Relaxed structures from a DFT study of Ti(N(CH3)2)3 adsorbed on N/Ti-terminated TiN(100)

They can include metastable forms and reference structures, such as a clean host or a free molecule. Learned potentials proposed many of the starting structures, and made any amorphous part.

A slab (C6H18N63Ti61), relaxed in rev-vdW-DF2 with the first 60 atoms held:
148
Lattice="12.3329 0 0 -5.8037 10.882 0 0 0 25" pbc="T T F"
N 0.01 0 6
Ti 7.627 0.363 6
N 2.912 0.726 6
Ti 10.529 1.088 6
N 5.814 1.451 6
Ti 1.098 1.814 6
N 8.716 2.176 6
Ti 4 2.539 6
N -0.715 2.902 6
Ti 6.902 3.265 6
N 2.186 3.627 6
Ti 9.804 3.99 6
N 5.088 4.353 6
Ti 0.373 4.715 6
N 7.99 5.078 6
Ti 3.275 5.441 6
N -1.441 5.804 6
Ti 6.177 6.167 6
N 1.461 6.529 6
Ti -3.255 6.892 6
N 4.363 7.255 6
Ti -0.353 7.617 6
N 7.265 7.98 6
Ti 2.549 8.343 6
N -2.166 8.706 6
Ti 5.451 9.068 6
N 0.736 9.431 6
Ti -3.98 9.794 6
N 3.637 10.156 6
Ti -1.078 10.519 6
Ti 0.01 0 8.115
N 7.627 0.363 8.115
Ti 2.912 0.726 8.115
N 10.529 1.088 8.115
Ti 5.814 1.451 8.115
N 1.098 1.814 8.115
Ti 8.716 2.176 8.115
N 4 2.539 8.115
Ti -0.715 2.902 8.115
N 6.902 3.265 8.115
Ti 2.186 3.627 8.115
N 9.804 3.99 8.115
Ti 5.088 4.353 8.115
N 0.373 4.715 8.115
Ti 7.99 5.078 8.115
N 3.275 5.441 8.115
Ti -1.441 5.804 8.115
N 6.177 6.167 8.115
Ti 1.461 6.529 8.115
N -3.255 6.892 8.115
Ti 4.363 7.255 8.115
N -0.353 7.617 8.115
Ti 7.265 7.98 8.115
N 2.549 8.343 8.115
Ti -2.166 8.706 8.115
N 5.451 9.068 8.115
Ti 0.736 9.431 8.115
N -3.98 9.794 8.115
Ti 3.637 10.156 8.115
N -1.078 10.519 8.115
N 0.012 0.001 10.238
N 2.916 0.723 10.243
Ti 10.517 1.065 10.236
N 5.819 1.447 10.243
Ti 1.096 1.819 10.216
N 8.712 2.169 10.243
Ti 3.997 2.538 10.216
N -0.72 2.898 10.245
Ti 6.904 3.262 10.22
N 2.185 3.627 10.241
Ti 9.804 3.987 10.219
N 5.089 4.351 10.242
Ti 0.377 4.719 10.216
N 7.993 5.074 10.241
Ti 3.271 5.445 10.222
N -1.438 5.804 10.242
Ti 6.178 6.163 10.217
Ti -3.254 6.884 10.213
Ti -0.337 7.633 10.228
N 7.263 7.98 10.241
N -2.168 8.703 10.238
Ti 5.431 9.077 10.226
N 0.734 9.431 10.25
Ti -3.98 9.794 10.213
N 3.638 10.156 10.249
Ti -1.058 10.507 10.231
Ti 7.636 0.329 10.254
N 1.467 6.539 10.263
N 4.357 7.258 10.264
Ti 2.542 8.375 10.391
Ti 0.041 0.003 12.229
Ti 2.914 0.723 12.232
Ti 5.809 1.468 12.232
Ti 8.71 2.194 12.234
Ti -0.711 2.903 12.233
Ti 2.194 3.611 12.234
Ti 5.09 4.337 12.234
Ti 7.988 5.079 12.236
Ti -1.457 5.8 12.23
Ti 7.277 7.982 12.228
Ti -2.195 8.693 12.227
Ti 1.434 6.462 12.262
Ti 4.422 7.208 12.262
N 7.624 0.38 12.394
N 10.557 1.118 12.37
N 1.103 1.814 12.388
N 4 2.536 12.394
N 6.903 3.264 12.397
N 9.803 3.989 12.388
N 0.372 4.711 12.401
N 3.279 5.428 12.388
N 6.178 6.162 12.4
N -3.256 6.885 12.392
N -0.372 7.597 12.356
N 5.477 9.061 12.359
Ti 0.648 9.444 12.367
N -3.981 9.791 12.393
Ti 3.708 10.205 12.368
N -1.113 10.529 12.369
N 2.546 8.352 12.517
Ti 2.46 8.705 14.461
N 0.538 9.398 14.647
N 3.823 10.23 14.647
H 8.435 1.099 14.742
H 6.571 0.623 14.757
H 3.268 5.42 14.81
H -0.106 7.384 14.922
H 5.338 8.757 14.923
H -1.413 8.597 14.97
H 5.918 10.443 14.99
H 4.924 0.026 15.083
H 10.165 1.346 15.092
C 9.312 0.653 15.229
C 0.197 10.696 15.232
C -0.355 8.401 15.252
C 5.075 9.769 15.26
N 2.818 7.27 15.68
C 3.168 5.873 15.806
H 9.107 0.587 16.318
H 4.128 5.745 16.349
H 0.394 10.725 16.324
H 2.397 5.313 16.374
H -0.307 8.443 16.359
H 5.004 9.772 16.366
H 2.403 8.986 16.871
C 2.667 7.911 16.98
H 1.861 7.445 17.582
H 3.603 7.874 17.573

A slab (C6H18N63Ti61, net moment 0.4 μB), relaxed in rev-vdW-DF2 with the first 60 atoms held:
148
Lattice="12.3329 0 0 -5.8037 10.882 0 0 0 25" pbc="T T F"
N 0.01 0 6
Ti 7.627 0.363 6
N 2.912 0.726 6
Ti 10.529 1.088 6
N 5.814 1.451 6
Ti 1.098 1.814 6
N 8.716 2.176 6
Ti 4 2.539 6
N -0.715 2.902 6
Ti 6.902 3.265 6
N 2.186 3.627 6
Ti 9.804 3.99 6
N 5.088 4.353 6
Ti 0.373 4.715 6
N 7.99 5.078 6
Ti 3.275 5.441 6
N -1.441 5.804 6
Ti 6.177 6.167 6
N 1.461 6.529 6
Ti -3.255 6.892 6
N 4.363 7.255 6
Ti -0.353 7.617 6
N 7.265 7.98 6
Ti 2.549 8.343 6
N -2.166 8.706 6
Ti 5.451 9.068 6
N 0.736 9.431 6
Ti -3.98 9.794 6
N 3.637 10.156 6
Ti -1.078 10.519 6
Ti 0.01 0 8.115
N 7.627 0.363 8.115
Ti 2.912 0.726 8.115
N 10.529 1.088 8.115
Ti 5.814 1.451 8.115
N 1.098 1.814 8.115
Ti 8.716 2.176 8.115
N 4 2.539 8.115
Ti -0.715 2.902 8.115
N 6.902 3.265 8.115
Ti 2.186 3.627 8.115
N 9.804 3.99 8.115
Ti 5.088 4.353 8.115
N 0.373 4.715 8.115
Ti 7.99 5.078 8.115
N 3.275 5.441 8.115
Ti -1.441 5.804 8.115
N 6.177 6.167 8.115
Ti 1.461 6.529 8.115
N -3.255 6.892 8.115
Ti 4.363 7.255 8.115
N -0.353 7.617 8.115
Ti 7.265 7.98 8.115
N 2.549 8.343 8.115
Ti -2.166 8.706 8.115
N 5.451 9.068 8.115
Ti 0.736 9.431 8.115
N -3.98 9.794 8.115
Ti 3.637 10.156 8.115
N -1.078 10.519 8.115
Ti 7.627 0.363 10.223
N 2.912 0.725 10.244
Ti 10.526 1.089 10.214
N 5.809 1.447 10.241
Ti 1.099 1.811 10.218
N 8.714 2.174 10.241
Ti 4.001 2.543 10.216
N -0.711 2.904 10.243
Ti 6.904 3.262 10.214
N 2.184 3.628 10.245
Ti 9.8 3.984 10.213
N 5.084 4.355 10.245
Ti 0.378 4.745 10.239
N 7.989 5.083 10.243
Ti 3.253 5.451 10.236
N -1.44 5.805 10.246
Ti 6.174 6.166 10.218
Ti -3.231 6.911 10.239
N 4.362 7.254 10.244
N 7.267 7.978 10.245
Ti 2.533 8.318 10.227
Ti 5.454 9.071 10.216
N 0.732 9.425 10.246
Ti -3.961 9.779 10.236
N 3.636 10.151 10.241
Ti -1.093 10.494 10.227
N -5.789 10.88 10.245
N 1.456 6.531 10.257
Ti -0.359 7.607 10.334
N -2.162 8.702 10.257
Ti 2.91 0.74 12.235
Ti 5.807 1.467 12.23
Ti 8.708 2.164 12.232
Ti -0.707 2.874 12.233
Ti 2.183 3.621 12.239
Ti 5.081 4.353 12.236
Ti 7.962 5.073 12.233
Ti 4.376 7.26 12.235
Ti 7.26 7.974 12.239
Ti 0.774 9.495 12.233
Ti 3.655 10.159 12.23
Ti -5.79 10.876 12.236
Ti -1.494 5.716 12.28
N 7.629 0.366 12.406
N 10.53 1.083 12.388
N 1.097 1.812 12.391
N 4.001 2.54 12.394
N 6.897 3.263 12.388
N 9.789 3.965 12.378
N 0.369 4.685 12.382
N 3.289 5.438 12.395
N 6.175 6.165 12.391
Ti 1.506 6.523 12.391
N -3.28 6.874 12.382
N 2.562 8.36 12.355
Ti -2.194 8.742 12.391
N 5.452 9.07 12.394
N -3.989 9.805 12.395
N -1.069 10.538 12.355
N -0.358 7.608 12.463
Ti -0.637 7.145 14.43
N 1.399 6.676 14.647
N -2.012 8.718 14.646
H 9.925 4.159 14.768
H 1.101 4.595 14.888
H -3.703 7.467 14.886
H 1.919 8.725 14.888
H -0.455 10.148 14.89
H 2.798 5.14 15.106
H 3.277 7.602 15.098
H -4.028 9.221 15.103
H -2.09 10.809 15.099
C 1.735 5.399 15.287
C 2.188 7.731 15.281
C -3.297 8.408 15.286
C -1.458 9.912 15.282
N -1.426 5.82 15.575
C -2.152 4.589 15.746
H -1.559 3.839 16.313
H 9.239 4.745 16.315
H 1.59 5.441 16.385
H 2.041 7.736 16.381
H -3.192 8.301 16.383
H -1.385 9.786 16.382
H -0.507 7.37 16.712
C -1.072 6.417 16.855
H -0.419 5.76 17.463
H -1.962 6.676 17.463

A slab (C6H18N63Ti61), relaxed in rev-vdW-DF2 with the first 60 atoms held:
148
Lattice="12.3329 0 0 -5.8037 10.882 0 0 0 25" pbc="T T F"
N 0.01 0 6
Ti 7.627 0.363 6
N 2.912 0.726 6
Ti 10.529 1.088 6
N 5.814 1.451 6
Ti 1.098 1.814 6
N 8.716 2.176 6
Ti 4 2.539 6
N -0.715 2.902 6
Ti 6.902 3.265 6
N 2.186 3.627 6
Ti 9.804 3.99 6
N 5.088 4.353 6
Ti 0.373 4.715 6
N 7.99 5.078 6
Ti 3.275 5.441 6
N -1.441 5.804 6
Ti 6.177 6.167 6
N 1.461 6.529 6
Ti -3.255 6.892 6
N 4.363 7.255 6
Ti -0.353 7.617 6
N 7.265 7.98 6
Ti 2.549 8.343 6
N -2.166 8.706 6
Ti 5.451 9.068 6
N 0.736 9.431 6
Ti -3.98 9.794 6
N 3.637 10.156 6
Ti -1.078 10.519 6
Ti 0.01 0 8.115
N 7.627 0.363 8.115
Ti 2.912 0.726 8.115
N 10.529 1.088 8.115
Ti 5.814 1.451 8.115
N 1.098 1.814 8.115
Ti 8.716 2.176 8.115
N 4 2.539 8.115
Ti -0.715 2.902 8.115
N 6.902 3.265 8.115
Ti 2.186 3.627 8.115
N 9.804 3.99 8.115
Ti 5.088 4.353 8.115
N 0.373 4.715 8.115
Ti 7.99 5.078 8.115
N 3.275 5.441 8.115
Ti -1.441 5.804 8.115
N 6.177 6.167 8.115
Ti 1.461 6.529 8.115
N -3.255 6.892 8.115
Ti 4.363 7.255 8.115
N -0.353 7.617 8.115
Ti 7.265 7.98 8.115
N 2.549 8.343 8.115
Ti -2.166 8.706 8.115
N 5.451 9.068 8.115
Ti 0.736 9.431 8.115
N -3.98 9.794 8.115
Ti 3.637 10.156 8.115
N -1.078 10.519 8.115
N 0.017 0.012 10.241
Ti 7.626 0.357 10.214
Ti 10.543 1.109 10.225
N 5.809 1.454 10.245
N 8.714 2.176 10.245
Ti 6.901 3.267 10.218
N 2.186 3.627 10.241
Ti 9.825 3.978 10.237
N 5.087 4.347 10.239
Ti 0.379 4.682 10.249
N 7.993 5.075 10.244
Ti 3.264 5.423 10.232
N -1.436 5.8 10.244
Ti 6.172 6.168 10.214
N 1.457 6.526 10.24
Ti -3.259 6.888 10.213
N 4.361 7.251 10.24
Ti -0.351 7.618 10.217
N 7.266 7.983 10.239
Ti 2.553 8.341 10.215
N -2.167 8.704 10.243
Ti 5.454 9.075 10.217
N 0.731 9.433 10.244
Ti -3.968 9.817 10.226
N 3.639 10.16 10.239
Ti -1.099 10.533 10.237
N 2.909 0.727 10.263
Ti 3.967 2.529 10.253
N -0.712 2.899 10.264
Ti 1.11 1.832 10.367
Ti 5.823 1.453 12.234
Ti 8.696 2.172 12.234
Ti 5.122 4.363 12.232
Ti 7.998 5.076 12.235
Ti -1.443 5.813 12.232
Ti 1.453 6.564 12.233
Ti 4.368 7.266 12.228
Ti 7.272 7.961 12.227
Ti -2.163 8.684 12.233
Ti 0.73 9.437 12.235
Ti 3.617 10.154 12.228
Ti 6.492 10.808 12.226
N 3.305 5.495 12.348
N 7.626 0.361 12.393
Ti 2.939 0.663 12.392
N 10.516 1.069 12.362
N 4.03 2.546 12.377
Ti -0.773 2.898 12.389
N 6.904 3.264 12.397
Ti 2.24 3.719 12.354
N 9.788 3.993 12.401
N 0.365 4.746 12.373
N 6.184 6.167 12.386
N -3.256 6.889 12.394
N -0.354 7.618 12.395
N 2.546 8.35 12.386
N 5.447 9.062 12.406
N -3.99 9.772 12.357
N -1.067 10.504 12.4
N 1.104 1.819 12.459
Ti 1.363 2.219 14.366
N 2.704 0.64 14.71
N -0.634 2.645 14.707
H 4.419 3.362 14.672
N 2.383 3.964 14.653
H 11.942 0.527 14.825
H 0.618 5.133 14.799
H 2.143 6.064 14.84
H -4.675 10.081 14.823
H 4.608 1.571 14.885
H 4.144 5.115 14.881
H 10.28 1.065 14.999
H -1.208 4.668 14.993
C 3.758 4.104 15.133
C 1.646 5.12 15.167
H -3.069 9.439 15.17
C 11.321 1.344 15.257
C -3.718 10.33 15.303
H -1.226 10.733 15.307
C 4.005 0.797 15.372
H 9.867 3.483 15.363
C -1.377 3.675 15.429
H 3.828 3.997 16.234
H 1.634 5.143 16.276
H 3.904 1.056 16.446
H 11.434 1.306 16.36
H -3.884 10.455 16.393
H -1.103 3.713 16.504

A slab (C6H18N63Ti61, net moment 0.4 μB), relaxed in rev-vdW-DF2 with the first 60 atoms held:
148
Lattice="12.3329 0 0 -5.8037 10.882 0 0 0 25" pbc="T T F"
N 0.01 0 6
Ti 7.627 0.363 6
N 2.912 0.726 6
Ti 10.529 1.088 6
N 5.814 1.451 6
Ti 1.098 1.814 6
N 8.716 2.176 6
Ti 4 2.539 6
N -0.715 2.902 6
Ti 6.902 3.265 6
N 2.186 3.627 6
Ti 9.804 3.99 6
N 5.088 4.353 6
Ti 0.373 4.715 6
N 7.99 5.078 6
Ti 3.275 5.441 6
N -1.441 5.804 6
Ti 6.177 6.167 6
N 1.461 6.529 6
Ti -3.255 6.892 6
N 4.363 7.255 6
Ti -0.353 7.617 6
N 7.265 7.98 6
Ti 2.549 8.343 6
N -2.166 8.706 6
Ti 5.451 9.068 6
N 0.736 9.431 6
Ti -3.98 9.794 6
N 3.637 10.156 6
Ti -1.078 10.519 6
Ti 0.01 0 8.115
N 7.627 0.363 8.115
Ti 2.912 0.726 8.115
N 10.529 1.088 8.115
Ti 5.814 1.451 8.115
N 1.098 1.814 8.115
Ti 8.716 2.176 8.115
N 4 2.539 8.115
Ti -0.715 2.902 8.115
N 6.902 3.265 8.115
Ti 2.186 3.627 8.115
N 9.804 3.99 8.115
Ti 5.088 4.353 8.115
N 0.373 4.715 8.115
Ti 7.99 5.078 8.115
N 3.275 5.441 8.115
Ti -1.441 5.804 8.115
N 6.177 6.167 8.115
Ti 1.461 6.529 8.115
N -3.255 6.892 8.115
Ti 4.363 7.255 8.115
N -0.353 7.617 8.115
Ti 7.265 7.98 8.115
N 2.549 8.343 8.115
Ti -2.166 8.706 8.115
N 5.451 9.068 8.115
Ti 0.736 9.431 8.115
N -3.98 9.794 8.115
Ti 3.637 10.156 8.115
N -1.078 10.519 8.115
Ti 7.63 0.361 10.208
Ti 10.534 1.085 10.215
N 5.815 1.451 10.248
Ti 1.122 1.798 10.225
N 8.716 2.18 10.243
N -0.713 2.9 10.241
Ti 6.874 3.269 10.238
N 2.191 3.625 10.248
Ti 9.802 3.998 10.218
Ti 0.371 4.717 10.219
N 7.987 5.078 10.246
Ti 3.299 5.427 10.225
N -1.444 5.806 10.242
Ti 6.163 6.139 10.236
N 1.464 6.528 10.241
Ti -3.256 6.893 10.219
N 4.368 7.253 10.243
Ti -0.36 7.616 10.218
Ti 2.554 8.34 10.215
N -2.167 8.709 10.246
Ti 5.455 9.066 10.22
N 0.732 9.429 10.243
Ti -3.962 9.819 10.236
N 3.641 10.154 10.241
Ti -1.095 10.542 10.238
N -5.79 10.879 10.243
N 2.917 0.732 10.257
Ti 4.013 2.532 10.34
N 5.085 4.346 10.257
N 7.265 7.98 10.25
Ti 12.329 -0.001 12.235
Ti 8.742 2.183 12.231
Ti -0.726 2.897 12.228
Ti 2.121 3.667 12.233
Ti 7.998 5.073 12.24
Ti -1.438 5.802 12.237
Ti 1.461 6.541 12.228
Ti 4.357 7.267 12.235
Ti 7.265 7.98 12.237
Ti -2.158 8.701 12.24
Ti 0.742 9.404 12.231
Ti 3.645 10.152 12.232
Ti 5.902 1.398 12.283
N 7.652 0.348 12.377
Ti 2.878 0.703 12.393
N 10.533 1.086 12.395
N 1.082 1.823 12.358
N 6.933 3.262 12.383
N 9.805 3.99 12.391
Ti 5.092 4.393 12.393
N 0.368 4.718 12.403
N 3.259 5.451 12.358
N 6.183 6.183 12.392
N -3.253 6.891 12.388
N -0.352 7.616 12.391
N 2.553 8.34 12.395
N 5.453 9.067 12.389
N -3.991 9.781 12.392
N -1.061 10.493 12.382
N 4.01 2.534 12.464
Ti 4.476 2.254 14.432
N 2.902 0.877 14.647
N 4.948 4.292 14.647
H 7.457 0.486 14.774
H 1.472 2.433 14.895
H 7.028 3.985 14.884
H 2.901 4.818 14.894
H -1.649 10.07 14.884
H 0.811 0.798 15.102
H 6.49 5.685 15.102
H 4.03 6.173 15.101
H -3.402 9.742 15.102
C 1.708 1.43 15.285
C 6.228 4.623 15.285
C 3.897 5.083 15.284
C -2.589 10.474 15.285
N 5.797 1.467 15.582
C 7.029 0.743 15.752
H 7.779 1.338 16.317
H 1.071 10.683 16.323
H 1.836 1.501 16.385
H 6.187 4.478 16.382
H 3.895 4.937 16.384
H -2.481 10.578 16.382
H 4.247 2.387 16.719
C 5.2 1.822 16.862
H 4.941 0.932 17.47
H 5.857 2.475 17.47
